Relaxed crystal structures

CuRuO4 (Pnc2), relaxed in HSE06:
{"group": "Pnc2", "cell": {"a": 4.914, "b": 4.397, "c": 5.5}, "sites": [["Cu", "2a", 0, 0, 0], ["Ru", "2b", 0.5, 0, 0.3007], ["O", "4c", 0.1762, 0.2281, 0.2651], ["O", "4c", 0.3354, 0.7408, 0.5411]]}

CuRuO4 (Cmmm), relaxed in HSE06:
{"group": "Cmmm", "cell": {"a": 6.235, "b": 6.401, "c": 3.102}, "sites": [["Cu", "2a", 0, 0, 0], ["Ru", "2c", 0.5, 0, 0.5], ["O", "4g", 0.3032, 0, 0], ["O", "4j", 0, 0.2266, 0.5]]}

SmNpO4 (R-3m), relaxed in r2SCAN:
{"group": "R-3m", "cell": {"a": 3.884, "c": 18.117}, "sites": [["Sm", "3a", 0, 0, 0], ["Np", "3b", 0, 0, 0.5], ["O", "6c", 0, 0, 0.1334], ["O", "6c", 0, 0, 0.3831]]}

SmPaO4 (I41/amd), no spin, relaxed in r2SCAN:
{"group": "I4_1/amd", "origin": 2, "cell": {"a": 5.443, "c": 10.795}, "sites": [["Sm", "4a", 0, 0.75, 0.125], ["Pa", "4b", 0, 0.25, 0.375], ["O", "16f", 0.266, 0, 0]]}
